Relaxed structures from a DFT study of these cases:
- a top Hf atom (originally bonded to 4 O and 3 Cl) carrying 3 hfac (the surface has 3 Cl fewer) on chlorinated monoclinic HfO2(-111), with 9.2 Cl per nm²
- a top Hf atom (originally bonded to 4 O and 3 Cl) carrying 4 hfac (the surface has 4 Cl fewer) on chlorinated monoclinic HfO2(-111), with 9.2 Cl per nm²
- the reaction Hf(hfac)3* + Cl* + Hhfac(g) → Hf(hfac)4* + HCl(g) at a top Hf atom (originally bonded to 4 O and 3 Cl) on chlorinated monoclinic HfO2(-111), with 9.2 Cl per nm²
- the reaction Hf(hfac)4* → Hf vacancy + Hf(hfac)4(g) at a top Hf atom (originally bonded to 4 O and 3 Cl) on chlorinated monoclinic HfO2(-111), with 9.2 Cl per nm²
- the reaction Hf* + 4 Cl* → Hf vacancy + HfCl4(g) at a top Hf atom (originally bonded to 4 O and 3 Cl) on chlorinated monoclinic HfO2(-111), with 9.2 Cl per nm²
- the reaction Hf* + 4 Cl* + 4 Hhfac(g) → Hf vacancy + Hf(hfac)4(g) + 4 HCl(g) at a top Hf atom (originally bonded to 4 O and 3 Cl) on chlorinated monoclinic HfO2(-111), with 9.2 Cl per nm²

They can include metastable forms and reference structures, such as a clean host or a free molecule. Learned potentials proposed many of the starting structures, and made any amorphous part.

A slab (C20Cl20F24H4Hf36O68), relaxed in r2SCAN+rVV10 with the first 42 atoms held:
172
Lattice="11.8704 0 0 -4.9449 11.0328 0 0 0 30" pbc="T T F"
Cl 4.511 2.11 6
Cl -1.092 5.788 6.001
Cl 5.171 9.465 6
Cl -0.351 2.509 6.469
Cl 5.913 6.187 6.468
Cl 0.31 9.863 6.469
Cl 7.944 3.608 6.684
Cl 2.34 7.286 6.684
Cl -3.265 10.963 6.684
Cl 7.888 0.628 6.99
Cl 2.283 4.305 6.99
Cl -3.322 7.982 6.99
O 10.39 0.469 8.192
Hf 9.594 2.335 8.177
O 4.785 4.146 8.191
Hf 3.989 6.012 8.177
O -0.821 7.824 8.192
Hf -1.616 9.69 8.177
Hf 3.752 2.41 8.281
Hf -1.853 6.087 8.281
Hf 4.413 9.765 8.281
O 4.139 0.48 8.472
O -1.466 4.158 8.473
O 4.799 7.835 8.473
Hf 6.124 0.074 8.667
Hf 0.519 3.752 8.666
Hf 6.784 7.429 8.666
O 1.78 2.051 8.759
O 8.045 5.729 8.76
O 2.44 9.406 8.759
Hf 0.452 0.42 8.874
Hf 6.717 4.098 8.874
Hf 1.112 7.775 8.874
O 5.896 2.092 9.122
O 0.29 5.77 9.121
O 6.556 9.447 9.121
O -0.585 2.196 9.509
O 5.681 5.873 9.509
O 0.076 9.551 9.509
O 8.383 2.891 9.671
O 2.777 6.569 9.671
O -2.828 10.246 9.671
O 3.773 2.913 10.372
O -1.876 6.583 10.407
O 4.444 10.287 10.383
O 6.62 0.206 10.742
O 1.002 3.846 10.725
O 7.287 7.552 10.746
O 0.234 0.276 10.996
O 6.491 3.977 10.967
O 0.877 7.646 10.99
Hf 5.466 2.009 11.24
Hf -0.171 5.697 11.238
Hf 6.109 9.373 11.267
O 4.848 7.759 11.39
O 4.205 0.401 11.481
O -1.408 4.096 11.52
Hf -0.283 2.291 11.638
Hf 5.977 5.968 11.575
Hf 8.509 3.521 11.73
Hf 2.918 7.194 11.705
Hf 0.385 9.654 11.658
Hf -2.676 10.809 11.698
O -1.556 9.029 11.835
Hf 8.39 0.1 11.943
O 9.659 1.71 11.857
Hf 2.791 3.754 11.927
O 4.067 5.355 11.864
Hf -2.834 7.418 12.008
O 1.782 1.807 12.302
O 2.442 9.209 12.257
O 7.937 5.528 12.383
O 1.585 5.561 12.437
O 7.232 1.994 12.491
O -3.96 9.263 12.565
O 4.512 2.823 12.838
O -1.076 6.583 12.876
O 5.158 10.174 12.871
O -0.172 2.715 13.651
O 3.019 7.234 13.736
O 0.466 10.067 13.671
O -2.277 10.946 13.827
O 8.872 3.632 13.867
O 7.979 0.053 14.008
O 2.53 3.724 14.042
Cl 5.811 6.798 13.956
O -3.182 7.336 14.177
Hf 1.519 1.671 14.417
Hf 1.913 5.694 14.507
Hf 2.246 9.024 14.461
O 0.272 0.082 14.555
Hf 7.651 2.005 14.64
O 6.456 3.857 14.603
Hf 7.803 5.399 14.714
Hf -3.407 9.372 14.692
Hf 4.548 3.168 14.788
Hf 5.12 10.617 14.822
O 0.072 5.043 14.875
Hf -1.061 6.894 14.852
O 0.92 7.454 15.019
O 5.73 1.458 15.084
O 9.712 1.521 15.079
Hf -1.341 3.501 15.144
O -1.457 8.888 15.121
Hf -0.623 10.895 15.197
O 3.311 1.712 15.437
O 3.864 9.23 15.483
O -2.225 5.362 15.582
Cl 3.718 5.217 16.199
Cl 6.571 8.962 16.226
Cl 0.45 2.529 16.654
Cl 1.124 9.98 16.737
Cl 8.341 2.984 16.901
Cl 6.992 5.955 16.903
Cl -2.584 10.562 16.952
F 0.861 5.539 17.441
F -0.573 7.179 17.374
F 4.467 10.924 17.631
F 5.142 3.201 17.797
C 0.176 6.383 18.204
F 3.78 1.738 18.631
F -2.842 7.765 18.847
C 4.547 2.792 18.933
F -0.687 5.676 18.932
C 4.92 10.86 18.906
F 10.938 0.616 18.992
O 2.317 6.82 19.073
C 1.116 7.185 19.118
C 5.237 9.408 19.296
H 7.36 9.718 19.266
O 4.216 8.672 19.422
O 4.248 5.064 19.52
C 6.557 9.025 19.467
C 3.745 3.918 19.618
F 8.909 0.314 19.692
F 5.511 2.384 19.765
C 6.837 7.699 19.786
H -0.49 8.425 19.806
F 8.455 5.963 19.914
C 8.312 7.275 19.87
C 0.538 8.128 19.955
O 6.001 6.811 20.083
H 2.255 2.534 20.294
C 2.616 3.549 20.348
Hf 3.894 6.91 20.607
F -3.03 7.796 21.005
C 1.273 8.648 21.014
C 1.975 4.459 21.183
O 2.29 5.66 21.398
O 2.424 8.297 21.378
F -0.598 10.04 21.531
F 0.352 2.768 21.661
F -0.274 4.841 21.775
F 1.39 10.873 21.757
C 0.664 9.757 21.883
C 0.749 4.003 21.988
O 4.857 8.223 22.045
O 4.737 5.573 22.091
F 6.471 3.49 22.5
F 6.69 10.206 22.488
C 5.69 5.672 22.908
C 5.782 8.063 22.885
F 0.667 9.395 23.169
F 1.034 4.019 23.296
C 6.301 6.849 23.324
C 6.137 4.324 23.488
C 6.314 9.378 23.472
H 7.103 6.825 24.043
F 5.129 3.774 24.178
F 5.351 9.98 24.177
F 7.186 4.448 24.308
F 7.366 9.183 24.275

A slab (C20Cl20F24H4Hf36O68), relaxed in r2SCAN+rVV10 with the first 42 atoms held:
172
Lattice="11.8704 0 0 -4.9449 11.0328 0 0 0 30" pbc="T T F"
Cl 4.511 2.11 6
Cl -1.092 5.788 6.001
Cl 5.171 9.465 6
Cl -0.351 2.509 6.469
Cl 5.913 6.187 6.468
Cl 0.31 9.863 6.469
Cl 7.944 3.608 6.684
Cl 2.34 7.286 6.684
Cl -3.265 10.963 6.684
Cl 7.888 0.628 6.99
Cl 2.283 4.305 6.99
Cl -3.322 7.982 6.99
O 10.39 0.469 8.192
Hf 9.594 2.335 8.177
O 4.785 4.146 8.191
Hf 3.989 6.012 8.177
O -0.821 7.824 8.192
Hf -1.616 9.69 8.177
Hf 3.752 2.41 8.281
Hf -1.853 6.087 8.281
Hf 4.413 9.765 8.281
O 4.139 0.48 8.472
O -1.466 4.158 8.473
O 4.799 7.835 8.473
Hf 6.124 0.074 8.667
Hf 0.519 3.752 8.666
Hf 6.784 7.429 8.666
O 1.78 2.051 8.759
O 8.045 5.729 8.76
O 2.44 9.406 8.759
Hf 0.452 0.42 8.874
Hf 6.717 4.098 8.874
Hf 1.112 7.775 8.874
O 5.896 2.092 9.122
O 0.29 5.77 9.121
O 6.556 9.447 9.121
O -0.585 2.196 9.509
O 5.681 5.873 9.509
O 0.076 9.551 9.509
O 8.383 2.891 9.671
O 2.777 6.569 9.671
O -2.828 10.246 9.671
O 3.767 2.934 10.359
O -1.868 6.585 10.412
O 4.444 10.301 10.387
O 6.619 0.188 10.73
O 0.992 3.857 10.733
O 7.287 7.547 10.749
O 0.232 0.278 10.991
O 6.492 3.988 10.97
O 0.892 7.649 10.995
Hf 5.467 2.01 11.236
Hf -0.193 5.708 11.29
Hf 6.099 9.378 11.275
O 4.836 7.771 11.368
O 4.213 0.403 11.488
O -1.425 4.091 11.525
Hf -0.282 2.298 11.618
Hf 5.986 5.987 11.566
Hf 0.403 9.638 11.627
Hf 8.497 3.498 11.747
Hf 2.924 7.197 11.716
Hf -2.671 10.817 11.67
O -1.55 9.039 11.834
Hf 8.393 0.112 11.947
O 9.668 1.707 11.87
Hf 2.793 3.771 11.914
O 4.079 5.376 11.889
Hf -2.774 7.4 12.031
O 1.779 1.821 12.271
O 2.465 9.221 12.274
O 7.217 1.966 12.447
O 7.935 5.524 12.403
O 1.595 5.564 12.462
O -3.961 9.263 12.531
O 4.474 2.842 12.808
O -1.07 6.569 12.921
O 5.171 10.202 12.901
O -0.18 2.747 13.641
O 0.462 9.974 13.642
O 3.056 7.247 13.757
O -2.309 10.936 13.792
O 8.827 3.542 13.894
Cl 5.88 6.973 13.934
O 8.027 0.094 14.037
O 2.515 3.698 14.055
O -3.12 7.377 14.201
Hf 1.539 1.695 14.379
O 0.254 0.129 14.529
Hf 1.896 5.719 14.517
Hf 2.295 9.031 14.468
O 6.393 3.882 14.561
Hf 7.769 5.408 14.634
Hf -3.5 9.369 14.593
Hf 7.601 2.013 14.706
O 5.64 1.404 14.762
Hf 4.518 3.113 14.77
O 0.902 7.51 14.931
Hf 5.102 10.711 14.869
O 0.094 5.092 15.01
Hf -1.282 3.522 15.144
Hf -1.087 6.955 15.133
Hf -0.591 10.859 15.078
O 9.648 1.611 15.367
O -2.284 5.284 15.434
O -1.678 9.09 15.42
O 3.278 1.594 15.513
O 3.933 9.271 15.514
Cl 3.742 5.203 16.17
Cl 6.765 9.22 16.443
Cl 0.595 2.521 16.59
Cl 1.111 10.033 16.661
Cl 7.044 5.955 16.839
Cl 7.255 2.362 17.079
F 9.899 3.814 17.51
Cl -0.759 6.891 17.517
F -2.48 9.525 18.248
F 4.358 3.07 18.395
F 10.103 1.92 18.577
F 4.752 9.709 18.687
C 10.008 3.229 18.755
F 2.553 4.103 19.02
F 2.824 8.813 19.109
H 2.983 6.452 19.169
F -0.722 3.68 19.279
C 3.827 3.859 19.346
C 4.026 6.385 19.434
F -0.655 9.719 19.402
O 8.478 4.841 19.538
C 4.651 5.145 19.524
C 4.088 8.911 19.53
C -1.955 9.411 19.473
C 8.845 3.65 19.666
C 4.77 7.539 19.657
O 5.863 4.933 19.788
O -3.349 7.553 19.865
O 5.978 7.601 20.015
C -2.206 8.032 20.099
F -2.551 10.331 20.253
F 3.841 3.175 20.494
H 8.794 1.7 20.552
C 8.443 2.717 20.619
F 4.078 9.514 20.732
Hf 7.31 6.114 20.89
C -1.223 7.491 20.915
H -0.242 7.94 20.942
F 0.723 5.474 21.47
C -1.474 6.332 21.644
C 7.653 3.097 21.696
O -2.575 5.749 21.791
O 7.217 4.248 21.957
O 5.5 6.115 22.143
C -0.275 5.673 22.349
F 2.78 7.377 22.355
O 7.64 7.646 22.359
F 7.77 0.838 22.477
F 5.912 1.92 22.749
C 7.244 2.043 22.735
F -0.602 4.499 22.878
F -3.835 10.35 22.886
C 4.992 6.927 22.953
F 3.186 5.402 23.16
C 6.937 8.294 23.185
F 0.193 6.464 23.328
C 3.506 6.686 23.26
C 5.621 8.032 23.525
C -4.187 9.468 23.828
F 7.642 2.417 23.955
H 5.1 8.654 24.235
F -3.073 9.029 24.425
F 3.164 7.124 24.476
F 6.94 10.103 24.741
